Relaxed point defects in Cs2HfO4 (C2/c)

Each is one defect in a periodic cell, named by the atoms that it adds and removes. Nearby atoms may have rearranged, and its site needn't be the most stable one. Unless it was free, the lattice is the bulk crystal's, which may come from another functional.

Cs in place of one Hf atom (Cs17Hf7O32, charge -2, atomic moments summing to 0.8 μB), loosely relaxed in r2SCAN:
56
Lattice="0.553 -8.5698 -5.7668 0.553 8.5698 -5.7668 11.274 0 -0.0055" pbc="T T T"
Cs 11.654 1.025 -10.187
Cs 8.063 1.062 -10.202
Cs 4.311 1.096 -9.958
O 5.943 -1.702 -9.739
O 5.242 3.829 -8.862
O 10.578 -0.975 -8.699
O 2.23 -0.269 -8.472
O 7.652 -4.007 -8.319
O 7.706 4.47 -8.272
O 6.979 1.559 -7.486
Cs 2.593 -5.56 -7.422
O 1.227 -2.922 -7.32
Hf 0.734 -0.84 -7.349
Cs 8.325 -1.264 -7.153
Cs 10.124 -5.2 -7.091
Hf 6.293 -4.959 -7.138
Cs 2.622 2.851 -7.141
Cs 10.133 3.149 -7.093
Hf 6.309 3.526 -7.13
Cs 4.49 -1.284 -7.032
O 11.11 6.163 -6.9
O 5.566 -6.914 -6.766
O 5.669 1.561 -6.726
O 10.825 0.58 -6.39
O 11.436 -2.63 -6.295
O 4.975 -3.974 -5.967
O 4.899 4.482 -5.993
O 1.993 -0.175 -5.676
O 7.407 -4.723 -5.409
O 7.366 3.859 -5.389
O 0.967 2.846 -4.775
O 6.652 6.783 -4.807
Hf 0.567 0.714 -4.604
O 1.718 -5.422 -4.479
O 6.759 -1.763 -4.512
Cs 2.051 5.904 -4.463
Cs 2.383 -2.654 -4.269
Hf 5.971 4.852 -4.28
Cs 9.705 5.381 -4.343
Hf 6.042 -3.75 -4.224
Cs 8.216 1.234 -4.215
Cs 9.729 -3.064 -4.078
Cs 4.28 1.135 -4.087
O 0.606 -4.843 -3.992
O 10.944 2.603 -4.041
O 5.432 -1.778 -3.782
O 10.573 -0.527 -3.732
O 4.618 3.935 -3.08
O 1.624 0.392 -2.884
O 0.586 -2.695 -1.828
Hf 11.418 -0.526 -1.729
O 6.339 1.608 -1.735
Cs 7.67 -1.288 -1.57
Cs 3.846 -1.252 -1.205
O 9.873 0.56 -1.237
O 1.322 -0.238 -0.189

Cs in place of one O atom (Cs17Hf8O31, charge +1), loosely relaxed in r2SCAN:
56
Lattice="0.553 -8.5698 -5.7668 0.553 8.5698 -5.7668 11.274 0 -0.0055" pbc="T T T"
O 2.278 0.186 -11.367
Cs 8.481 1.212 -10.296
Hf 11.99 0.536 -10.025
O 11.534 2.388 -9.828
O 5.857 -1.799 -9.662
Cs 4.922 0.939 -9.624
O 10.797 -0.537 -8.783
O 2.03 0.188 -8.454
O 7.714 -4.044 -8.42
O 7.667 4.518 -8.433
O 6.979 1.636 -7.556
Cs 8.211 -1.308 -7.38
O 1.629 -2.624 -7.347
Hf 6.345 -4.992 -7.237
Cs 10.003 2.932 -7.233
Hf 6.293 3.616 -7.24
Cs 10.013 -5.592 -7.062
Hf 0.744 -0.733 -7.138
Cs 4.442 -1.411 -6.982
Cs 2.576 2.877 -7.017
O 5.735 -6.961 -6.827
O 5.674 1.634 -6.787
O 11.429 6.054 -6.73
O 11.698 -2.719 -6.44
O 4.908 -4.115 -6.079
O 4.929 4.599 -6.084
O 10.515 0.073 -5.973
O 1.826 0.061 -5.591
O 7.418 3.963 -5.554
O 7.438 -4.606 -5.545
Cs 2.18 -5.227 -4.915
O 0.706 2.747 -4.881
O 6.649 -1.748 -4.717
Cs 2.286 5.902 -4.566
O 6.613 6.886 -4.649
Cs 7.951 1.216 -4.543
Hf 6.015 -3.744 -4.368
Hf 11.568 0.724 -4.373
Hf 6.045 4.856 -4.352
Cs 9.731 5.433 -4.322
Cs 9.813 -3.063 -4.181
Cs 4.378 1.091 -4.159
Cs 2.494 -2.122 -3.989
O 5.346 -1.783 -3.951
O 10.798 2.624 -3.959
O 4.621 -4.722 -3.21
O 4.698 3.845 -3.224
O 10.233 -0.202 -3.098
O 1.482 0.337 -2.742
Cs 2.11 3.183 -2.37
O 0.878 -2.475 -1.757
O 6.489 1.617 -1.83
Cs 7.644 -1.288 -1.668
Hf 11.36 -0.53 -1.442
Cs 4.019 -1.074 -1.048
O 9.843 0.073 -0.206

Cs in place of one O atom (Cs17Hf8O31, charge -1), loosely relaxed in r2SCAN:
56
Lattice="0.553 -8.5698 -5.7668 0.553 8.5698 -5.7668 11.274 0 -0.0055" pbc="T T T"
O 2.275 0.096 -11.361
O 7.13 -1.646 -10.368
Cs 8.55 1.28 -10.369
Hf 11.995 0.533 -10.053
O 5.832 -1.813 -9.606
Cs 5.229 0.88 -9.313
O 10.781 -0.54 -8.83
O 7.684 -3.958 -8.404
O 1.991 0.21 -8.443
O 7.572 1.869 -7.775
O 1.569 -2.645 -7.468
Cs 8.142 -1.164 -7.461
Cs 10.073 2.992 -7.293
Hf 6.331 -4.91 -7.249
Hf 0.711 -0.754 -7.172
Hf 6.363 3.332 -7.219
Cs 9.976 -5.591 -7.105
Cs 2.64 2.985 -6.971
Cs 4.37 -1.368 -6.857
O 5.795 -6.917 -6.835
O 11.421 6.016 -6.67
O 11.633 -2.767 -6.568
O 5.125 1.893 -6.615
O 4.888 -4.076 -6.078
O 4.952 4.791 -6.123
O 10.503 0.044 -5.994
O 7.442 -4.552 -5.55
O 1.787 -0.108 -5.55
O 7.397 3.881 -5.486
Cs 2.484 -5.529 -4.852
O 0.728 2.657 -4.842
O 6.558 -1.671 -4.72
Cs 7.921 1.188 -4.665
Cs 2.328 5.916 -4.521
Hf 11.559 0.644 -4.372
Hf 5.984 4.855 -4.429
Hf 6.05 -3.727 -4.291
Cs 9.66 5.402 -4.316
O 11.052 -6.163 -4.189
Cs 9.76 -3.081 -4.249
Cs 4.341 1.076 -4.117
Cs 2.463 -2.303 -3.945
O 5.267 -1.786 -3.942
O 10.807 2.557 -3.93
O 4.711 -4.816 -3.245
O 4.657 3.871 -3.237
O 10.228 -0.307 -3.124
O 7.148 -3.879 -2.658
O 1.459 0.296 -2.717
Cs 2.071 3.194 -2.365
O 6.525 1.72 -1.877
O 0.857 -2.525 -1.716
Cs 7.541 -1.255 -1.673
Hf 11.338 -0.585 -1.443
Cs 3.974 -0.988 -0.987
O 9.846 0.067 -0.238

Hf in place of one O atom (Cs16Hf9O31, charge +6), loosely relaxed in r2SCAN:
56
Lattice="0.553 -8.5698 -5.7668 0.553 8.5698 -5.7668 11.274 0 -0.0055" pbc="T T T"
O 2.181 -0.271 -11.128
Cs 8.227 1.07 -10.318
Hf 11.989 0.659 -10.117
Cs 4.564 1.336 -10.01
O 6.233 -1.674 -9.702
O 11.425 2.57 -9.568
O 10.726 -0.371 -8.769
O 7.759 -4.069 -8.344
O 1.942 0.354 -8.156
O 7.591 4.348 -8.244
Cs 2.296 3.893 -7.955
O 1.542 -2.68 -7.848
Cs 4.653 -1.592 -7.45
Cs 8.156 -1.451 -7.377
Hf 11.852 -1.031 -7.392
Cs 9.773 2.955 -7.196
Cs 2.64 -5.302 -7.068
Hf 6.364 -4.935 -7.104
Hf 6.073 3.636 -7.149
O 11.459 6.033 -7.124
Cs 9.929 -5.581 -7.031
O 11.587 -2.988 -7.021
O 5.753 1.5 -7.041
O 4.348 1.491 -6.789
O 5.633 -6.861 -6.688
Hf 2.488 1.254 -6.543
O 4.858 4.636 -5.977
O 4.988 -3.962 -5.947
O 1.281 -0.141 -5.642
O 7.258 3.667 -5.466
O 7.475 -4.625 -5.417
O 1.593 2.496 -5.233
O 6.928 6.685 -4.746
O 0.85 -6.005 -4.647
Cs 2.767 -2.572 -4.569
O 6.883 -1.803 -4.615
Cs 2.369 5.374 -4.606
O 11.629 2.842 -4.511
Cs 9.684 5.375 -4.371
Cs 7.76 1.099 -4.334
Hf 6.083 4.818 -4.258
Hf 6.091 -3.698 -4.249
Cs 9.8 -3.121 -4.212
Hf 0.532 0.859 -3.974
O 5.552 -1.675 -3.905
Cs 4.338 1.23 -3.667
O 4.525 -4.538 -3.118
O 10.301 0.116 -3.123
O 4.663 4.048 -3.029
O 1.565 0.548 -2.438
O 0.794 -2.216 -2.27
O 6.364 1.624 -1.714
Cs 7.653 -1.37 -1.634
Hf 11.371 -0.533 -1.324
Cs 4.04 -1.205 -1.057
O 9.863 0.236 -0.193

Hf in place of one O atom (Cs16Hf9O31, charge +5, atomic moments summing to 0.6 μB), loosely relaxed in r2SCAN:
56
Lattice="0.553 -8.5698 -5.7668 0.553 8.5698 -5.7668 11.274 0 -0.0055" pbc="T T T"
O 2.252 -0.258 -11.179
Cs 8.262 1.061 -10.292
Hf 12.07 0.596 -10.072
Cs 4.575 1.363 -9.965
O 6.288 -1.635 -9.696
O 11.472 2.507 -9.543
O 10.692 -0.413 -8.818
O 7.788 -4.052 -8.338
O 1.995 0.052 -8.171
O 7.593 4.328 -8.248
Cs 2.32 3.978 -7.905
O 1.417 -2.853 -7.817
Cs 4.692 -1.538 -7.443
Cs 8.187 -1.442 -7.376
Hf 11.775 -1.128 -7.431
Cs 9.818 2.928 -7.205
O 11.375 6.079 -7.158
Cs 2.653 -5.368 -7.058
Hf 6.38 -4.906 -7.103
O 5.706 1.551 -7.074
Hf 6.052 3.655 -7.149
Cs 9.934 -5.657 -6.999
O 11.44 -3.076 -6.997
O 4.272 1.634 -6.908
O 5.655 -6.834 -6.691
Hf 2.458 1.083 -6.546
O 4.891 4.712 -5.964
O 10.446 -8.373 -5.886
O 4.992 -3.945 -5.941
O 0.799 -0.053 -5.749
O 7.249 3.669 -5.461
O 7.476 -4.619 -5.407
O 1.78 2.401 -5.108
O 6.984 6.701 -4.733
O 0.899 -6.056 -4.615
Cs 2.719 -2.466 -4.59
O 6.925 -1.795 -4.613
Cs 2.379 5.374 -4.55
O 0.484 2.871 -4.542
Cs 7.781 1.087 -4.368
Cs 9.718 5.308 -4.369
Hf 6.103 4.849 -4.253
Hf 6.09 -3.674 -4.242
Cs 9.806 -3.157 -4.23
Hf 0.479 0.904 -3.98
O 5.6 -1.647 -3.893
Cs 4.372 1.274 -3.739
O 4.521 -4.458 -3.115
O 10.248 0.333 -2.975
O 4.679 4.101 -3.018
O 1.607 0.459 -2.527
O 0.659 -2.169 -2.367
O 6.403 1.655 -1.691
Cs 7.699 -1.36 -1.618
Hf 11.374 -0.506 -1.339
Cs 4.039 -1.161 -1.073

O in place of one Cs atom (Cs15Hf8O33, charge +1), loosely relaxed in r2SCAN:
56
Lattice="0.553 -8.5698 -5.7668 0.553 8.5698 -5.7668 11.274 0 -0.0055" pbc="T T T"
O 2.233 -0.495 -11.153
Cs 8.178 1.25 -10.252
Hf 12.178 0.516 -10.031
O 6.145 -1.683 -9.721
O 11.44 2.516 -9.704
O 10.822 -0.436 -8.866
O 7.821 -4.056 -8.593
O 1.952 0.344 -8.274
O 1.297 5.872 -7.574
O 1.406 -2.663 -7.493
Hf 6.389 -4.868 -7.399
Cs 8.254 -1.314 -7.375
Cs 4.472 -0.935 -7.43
O 6.991 1.57 -7.444
Cs 2.692 2.944 -7.399
Hf 6.435 3.581 -7.208
Cs 10.089 -5.626 -7.075
Hf 11.93 -0.686 -7.135
Cs 10.145 2.914 -7.061
O 5.704 -6.785 -6.904
Cs 2.746 -5.698 -6.917
O 11.265 5.845 -6.874
O 11.388 -2.725 -6.786
O 5.716 1.702 -6.662
O 5.047 -3.851 -6.222
O 5.065 4.656 -6.23
O 10.539 0.21 -5.961
O 7.564 -4.392 -5.736
O 7.553 3.989 -5.646
O 1.768 -0.35 -5.423
O 6.85 6.882 -4.779
O 0.868 -5.983 -4.656
O 6.702 -1.596 -4.683
O 0.987 2.54 -4.718
Hf 6.175 -3.57 -4.589
Cs 7.947 1.233 -4.463
Hf 6.133 4.937 -4.461
Cs 2.462 -2.922 -4.39
Cs 2.296 5.316 -4.431
Hf 11.657 0.56 -4.251
Cs 9.909 -3.115 -4.178
Cs 9.845 5.467 -4.211
Cs 4.117 1.131 -4.099
O 3.879 -5.737 -4.036
O 5.386 -1.702 -3.958
O 10.992 2.555 -3.953
O 4.718 -4.82 -3.44
O 4.742 4 -3.322
O 10.261 -0.383 -3.107
O 7.052 -4.116 -2.826
O 1.461 0.267 -2.51
O 6.458 1.696 -1.858
Cs 7.626 -1.294 -1.647
Hf 11.35 -0.708 -1.385
Cs 3.829 -0.878 -0.82
O 9.97 0.24 -0.232

O in place of one Cs atom (Cs15Hf8O33, charge -1), loosely relaxed in r2SCAN:
56
Lattice="0.553 -8.5698 -5.7668 0.553 8.5698 -5.7668 11.274 0 -0.0055" pbc="T T T"
O 2.261 -0.351 -11.236
Cs 8.087 1.246 -10.218
Hf 12.114 0.568 -10.065
O 6.032 -1.7 -9.767
O 11.369 2.505 -9.664
O 5.528 3.121 -9.359
O 10.744 -0.373 -8.878
O 7.781 -4.034 -8.512
O 7.678 4.533 -8.462
O 1.944 0.267 -8.358
O 1.265 -2.651 -7.573
Cs 2.615 2.974 -7.552
Cs 8.216 -1.303 -7.4
O 7.036 1.597 -7.362
Hf 6.384 -4.876 -7.3
Cs 4.456 -0.97 -7.329
Hf 6.322 3.597 -7.269
Hf 11.878 -0.68 -7.182
Cs 10.142 -5.599 -7.07
Cs 10.029 2.961 -7.059
O 5.723 -6.857 -6.919
O 11.315 5.872 -6.877
O 11.246 -2.657 -6.788
O 5.715 1.688 -6.633
Cs 3.012 -6.161 -6.424
O 5.015 -3.844 -6.151
O 4.936 4.533 -6.083
O 10.5 0.213 -5.978
O 7.491 -4.521 -5.607
O 7.452 3.996 -5.634
O 1.743 -0.302 -5.486
O 0.981 2.565 -4.846
O 6.744 6.846 -4.83
O 0.821 -5.985 -4.688
Cs 2.268 -2.983 -4.668
O 6.889 -1.711 -4.732
Cs 7.903 1.224 -4.492
Hf 6.091 -3.616 -4.426
Hf 6.073 4.892 -4.416
Cs 2.251 5.286 -4.367
Hf 11.634 0.628 -4.303
Cs 9.781 5.487 -4.22
Cs 9.797 -3.115 -4.146
Cs 4.069 1.229 -4.114
O 5.556 -1.606 -4.023
O 10.969 2.603 -4.047
O 4.702 3.976 -3.222
O 4.457 -4.126 -3.081
O 10.255 -0.309 -3.118
O 1.471 0.299 -2.58
O 0.796 -2.646 -1.875
O 6.501 1.712 -1.865
Cs 7.631 -1.247 -1.649
Hf 11.366 -0.703 -1.431
Cs 3.829 -1.223 -1.113
O 9.935 0.158 -0.243

O in place of one Cs atom (Cs15Hf8O33, charge -3), relaxed in r2SCAN:
56
Lattice="0.553 -8.5698 -5.7668 0.553 8.5698 -5.7668 11.274 0 -0.0055" pbc="T T T"
Cs 7.461 1.313 -10.167
O 4.652 1.24 -10.096
Hf 11.986 0.433 -10.034
O 11.192 2.38 -9.766
O 6.384 -1.627 -9.646
O 10.704 -0.521 -8.796
O 7.902 -4.014 -8.503
O 1.786 0.377 -8.276
Cs 2.998 2.88 -8.1
Cs 4.483 -0.469 -7.968
O 1.417 -2.602 -7.511
Cs 8.231 -1.279 -7.358
O 6.941 1.756 -7.351
Hf 6.421 -4.793 -7.336
Hf 6.421 3.807 -7.308
Hf 11.885 -0.704 -7.097
Cs 10.13 2.893 -7.109
Cs 10.047 -5.713 -6.98
O 11.214 5.744 -6.962
O 11.403 -2.731 -6.723
O 5.677 1.976 -6.554
Cs 2.959 -5.981 -6.357
O 5.115 -3.75 -6.164
O 5.124 4.837 -6.12
O 10.469 0.151 -5.906
O 7.624 4.13 -5.664
O 7.553 -4.485 -5.647
O 1.726 -0.267 -5.4
O 1.488 7.864 -5.312
O 0.675 -6.126 -4.738
O 6.995 -1.58 -4.675
O 0.863 2.546 -4.668
O 7.078 6.894 -4.72
Cs 2.609 -2.766 -4.561
Cs 2.369 5.093 -4.593
Cs 7.913 1.312 -4.526
Hf 6.204 -3.502 -4.442
Hf 6.258 4.988 -4.43
Cs 9.918 -3.188 -4.185
Hf 11.583 0.57 -4.211
Cs 9.945 5.402 -4.157
Cs 4.064 1.227 -4.084
O 5.642 -1.511 -3.992
O 10.818 2.493 -3.926
O 4.815 4.089 -3.306
O 4.801 -4.26 -3.208
O 10.205 -0.419 -3.089
O 7.336 -4.04 -2.777
O 1.395 0.221 -2.467
O 6.494 1.797 -2.039
O 0.734 -2.763 -1.888
Cs 7.578 -1.181 -1.638
Hf 11.297 -0.831 -1.378
O 5.178 1.824 -1.294
Cs 3.77 -0.731 -0.553
O 9.86 0.081 -0.263

O in place of one Cs atom (Cs15Hf8O33, charge -2, atomic moments summing to 0.8 μB), loosely relaxed in r2SCAN:
56
Lattice="0.553 -8.5698 -5.7668 0.553 8.5698 -5.7668 11.274 0 -0.0055" pbc="T T T"
O 2.207 -0.427 -11.175
Cs 8.089 1.259 -10.246
Hf 12.079 0.554 -10.045
O 5.938 -1.706 -9.829
O 11.365 2.518 -9.706
O 5.826 2.975 -9.427
O 10.72 -0.36 -8.852
O 7.762 -3.977 -8.518
O 7.736 4.612 -8.429
O 1.923 0.313 -8.323
O 1.226 -2.622 -7.604
Cs 2.592 3.061 -7.538
Cs 8.196 -1.278 -7.439
O 7.091 1.621 -7.356
Hf 6.261 3.627 -7.381
Hf 6.394 -4.861 -7.288
Cs 4.483 -0.973 -7.278
Hf 11.869 -0.662 -7.154
Cs 10.149 -5.586 -7.081
Cs 9.959 2.974 -7.087
O 11.287 5.878 -6.908
O 11.214 -2.639 -6.808
O 5.744 1.692 -6.681
O 5.005 -3.857 -6.149
O 10.492 0.225 -5.957
O 4.866 4.416 -6.036
Cs 3.378 -6.532 -5.782
O 7.42 4.033 -5.67
O 7.484 -4.548 -5.597
O 1.726 -0.337 -5.442
O 0.969 2.564 -4.87
O 6.642 6.854 -4.908
Cs 2.271 -3.115 -4.773
O 6.957 -1.744 -4.797
O 0.847 -6.019 -4.684
Cs 7.877 1.229 -4.547
Hf 6.043 4.881 -4.452
Hf 6.039 -3.644 -4.36
Hf 11.631 0.637 -4.278
Cs 2.266 5.269 -4.302
Cs 9.751 5.497 -4.254
Cs 9.737 -3.076 -4.169
O 5.62 -1.562 -4.128
Cs 4.06 1.291 -4.094
O 10.954 2.616 -4.076
O 4.702 3.973 -3.21
O 10.242 -0.279 -3.099
O 4.458 -3.781 -2.939
O 1.442 0.342 -2.526
O 0.775 -2.622 -1.891
O 6.573 1.75 -1.944
Cs 7.584 -1.214 -1.688
Hf 11.347 -0.692 -1.409
Cs 3.81 -1.412 -1.292
O 5.258 1.679 -1.216
O 9.912 0.176 -0.231

O in place of one Hf atom (Cs16Hf7O33, charge -2), loosely relaxed in r2SCAN:
56
Lattice="0.553 -8.5698 -5.7668 0.553 8.5698 -5.7668 11.274 0 -0.0055" pbc="T T T"
O 2.52 -0.151 -11.327
Cs 9.238 1.173 -10.257
O 1.538 -0.139 -10.219
Cs 5.014 1.178 -9.909
O 5.874 -1.705 -9.674
O 11.43 2.902 -9.465
O 2.208 -0.18 -8.887
O 5.184 3.924 -8.85
O 10.52 -0.742 -8.753
O 7.649 -3.974 -8.303
O 7.618 4.633 -8.249
Cs 2.393 2.879 -7.713
O 7.054 1.7 -7.56
O 1.307 -2.708 -7.498
O 1.405 6.006 -7.477
Hf 11.879 -0.698 -7.432
Cs 8.155 -1.174 -7.288
Hf 6.296 -4.949 -7.127
Cs 10.008 3.082 -7.058
Hf 6.268 3.608 -7.12
Cs 2.511 -5.61 -7.023
Cs 4.394 -1.346 -7.036
O 5.614 -6.934 -6.865
Cs 10.182 -5.284 -6.916
O 5.727 1.582 -6.83
O 11.325 6.134 -6.806
O 11.433 -2.502 -6.543
O 10.667 0.391 -6.183
O 4.897 -4.026 -5.946
O 4.867 4.508 -5.942
O 1.967 -0.028 -5.832
O 7.373 -4.635 -5.403
O 7.358 3.92 -5.391
O 0.981 2.74 -4.79
O 6.604 6.87 -4.716
O 6.644 -1.691 -4.612
O 0.701 -5.095 -4.528
Hf 0.577 0.683 -4.533
Cs 2.185 5.544 -4.5
Cs 2.255 -2.795 -4.383
Cs 8.173 1.257 -4.309
Cs 9.756 5.424 -4.261
Hf 6.008 -3.68 -4.238
Cs 4.215 1.333 -4.187
Hf 5.979 4.899 -4.246
Cs 9.803 -3.124 -4.116
O 10.97 2.543 -4.011
O 5.315 -1.706 -3.883
O 10.59 -0.521 -3.504
O 4.597 4.024 -3.039
O 1.616 0.405 -2.727
O 6.354 1.674 -1.888
Cs 7.597 -1.202 -1.561
Hf 11.368 -0.507 -1.632
Cs 3.827 -1.301 -1.26
O 9.898 0.496 -0.959

O in place of one Hf atom (Cs16Hf7O33, charge -4), loosely relaxed in r2SCAN:
56
Lattice="0.553 -8.5698 -5.7668 0.553 8.5698 -5.7668 11.274 0 -0.0055" pbc="T T T"
Cs 3.556 1.281 -10.233
Cs 9.141 1.202 -10.034
O 6.039 -1.721 -9.704
O 11.384 2.977 -9.436
O 5.237 3.828 -8.911
O 10.582 -0.714 -8.688
O 7.707 -4.12 -8.385
O 7.687 4.519 -8.349
O 2.214 0.27 -8.136
O 1.453 -2.583 -7.601
Cs 2.345 3.061 -7.461
Cs 2.447 -5.394 -7.427
O 7.144 1.616 -7.435
Cs 8.232 -1.251 -7.309
Hf 11.967 -0.601 -7.328
Hf 6.276 -4.99 -7.205
Hf 6.323 3.534 -7.194
Cs 4.389 -1.193 -7.116
Cs 10.079 3.193 -6.984
Cs 10.173 -5.361 -6.778
O 11.143 6.092 -6.785
O 11.538 -2.656 -6.673
O 5.857 1.556 -6.631
O 10.651 0.491 -6.097
O 11.534 -7.605 -5.955
O 4.932 -3.998 -6.041
O 4.957 4.475 -6.008
O 2.295 7.673 -5.912
O 7.386 -4.705 -5.498
O 7.453 3.956 -5.501
O 1.825 -0.341 -5.421
O 6.77 -1.791 -4.651
O 6.801 6.805 -4.695
O 1.013 2.706 -4.649
Cs 2.275 5.491 -4.48
O 0.753 -5.052 -4.384
Hf 0.462 0.632 -4.359
Cs 8.098 1.274 -4.353
Hf 6.04 -3.763 -4.31
Cs 2.357 -2.87 -4.346
Hf 6.072 4.874 -4.317
Cs 9.906 -3.023 -4.194
Cs 4.09 1.236 -4.2
Cs 9.871 5.457 -4.083
O 5.425 -1.766 -3.952
O 11.011 2.606 -3.836
O 10.448 -0.431 -3.307
O 4.64 4.001 -3.144
O 1.611 0.39 -2.649
O 0.507 -2.755 -1.9
O 6.216 1.566 -1.888
Cs 7.792 -1.364 -1.633
Hf 0.289 -0.602 -1.406
Cs 4.152 -1.174 -1.242
O 4.891 1.696 -1.154
O 9.718 0.336 -0.78

O in place of one Hf atom (Cs16Hf7O33, charge -1, atomic moments summing to 0.8 μB), loosely relaxed in r2SCAN:
56
Lattice="0.553 -8.5698 -5.7668 0.553 8.5698 -5.7668 11.274 0 -0.0055" pbc="T T T"
O 2.453 -0.166 -11.27
Cs 9.038 1.178 -10.314
O 1.474 -0.249 -10.174
Cs 4.914 1.219 -9.928
O 5.873 -1.703 -9.697
O 11.662 2.799 -9.592
O 2.136 -0.123 -8.837
O 5.184 3.94 -8.85
O 10.482 -0.629 -8.707
O 7.668 -3.977 -8.326
O 7.66 4.606 -8.298
O 7.042 1.692 -7.587
O 1.238 -2.705 -7.488
Cs 2.558 2.874 -7.452
O 1.378 5.974 -7.508
Hf 11.835 -0.682 -7.38
Cs 8.118 -1.174 -7.312
Cs 2.562 -5.547 -7.235
Hf 6.307 -4.941 -7.151
Cs 4.397 -1.329 -7.068
Hf 6.303 3.61 -7.147
Cs 10.156 -5.291 -7.044
Cs 10.053 3.106 -7.015
O 5.67 -6.936 -6.851
O 5.723 1.596 -6.84
O 11.303 6.107 -6.831
O 11.389 -2.513 -6.501
O 10.65 0.421 -6.124
O 4.905 -4.03 -5.959
O 4.888 4.494 -5.96
O 1.952 -0.043 -5.786
O 7.394 -4.598 -5.433
O 7.383 3.943 -5.424
O 1.031 2.736 -4.762
O 6.61 6.879 -4.726
O 6.623 -1.681 -4.621
O 0.887 -5.361 -4.537
Hf 0.57 0.688 -4.485
Cs 2.182 5.555 -4.48
Cs 2.282 -2.795 -4.369
Cs 8.149 1.248 -4.355
Hf 5.999 -3.679 -4.252
Hf 5.993 4.902 -4.262
Cs 9.754 5.573 -4.288
Cs 9.744 -3.081 -4.102
Cs 4.262 1.259 -4.136
O 11.009 2.586 -3.995
O 5.303 -1.718 -3.875
O 10.555 -0.513 -3.475
O 4.611 4.01 -3.063
O 1.594 0.396 -2.679
O 6.407 1.687 -1.877
Cs 7.556 -1.196 -1.596
Hf 11.339 -0.516 -1.6
Cs 3.808 -1.287 -1.223
O 9.872 0.489 -0.917

O in place of one Hf atom (Cs16Hf7O33, charge -3, atomic moments summing to 0.8 μB), loosely relaxed in r2SCAN:
56
Lattice="0.553 -8.5698 -5.7668 0.553 8.5698 -5.7668 11.274 0 -0.0055" pbc="T T T"
Cs 3.657 1.06 -10.144
Cs 8.796 1.191 -10.125
O 5.982 -1.743 -9.695
O 5.241 3.854 -8.904
O 10.445 -0.548 -8.597
O 7.714 -4.06 -8.366
O 7.692 4.571 -8.36
O 2.067 0.415 -8.053
O 1.352 -2.552 -7.61
O 7.149 1.653 -7.472
Cs 2.51 3.127 -7.373
Cs 2.415 -5.518 -7.313
Cs 8.087 -1.243 -7.348
Hf 11.867 -0.562 -7.263
Hf 6.303 -4.976 -7.195
Hf 6.351 3.57 -7.192
Cs 10.033 -5.405 -7.026
Cs 4.297 -1.161 -7.042
Cs 10.103 3.129 -7.008
O 11.123 5.976 -7.035
O 5.626 -6.918 -6.833
O 11.448 -2.678 -6.677
O 5.851 1.579 -6.688
O 11.736 -7.426 -6.297
O 4.929 -3.997 -6.051
O 10.592 0.47 -5.96
O 4.968 4.47 -6.001
O 2.22 7.468 -5.824
O 7.407 -4.639 -5.483
O 7.49 3.984 -5.5
O 1.746 -0.408 -5.388
O 1.214 2.615 -4.651
O 6.752 6.828 -4.675
O 6.709 -1.738 -4.641
O 0.78 -5.304 -4.513
Cs 8.059 1.245 -4.454
Cs 2.335 -2.874 -4.368
Hf 6.024 -3.726 -4.312
Cs 9.776 -2.816 -4.327
Hf 0.471 0.647 -4.276
Hf 6.093 4.863 -4.313
Cs 2.345 5.364 -4.271
Cs 9.937 5.689 -4.186
Cs 4.129 1.198 -4.146
O 10.898 -5.537 -3.881
O 5.363 -1.751 -3.947
O 11.19 2.712 -3.874
O 10.354 -0.251 -3.157
O 4.682 3.924 -3.151
O 1.687 0.224 -2.648
O 0.475 -2.774 -2.183
O 6.391 1.61 -1.823
Cs 7.833 -1.27 -1.615
Hf 0.324 -0.706 -1.39
Cs 4.111 -1.245 -1.222
O 10.026 0.218 -0.302
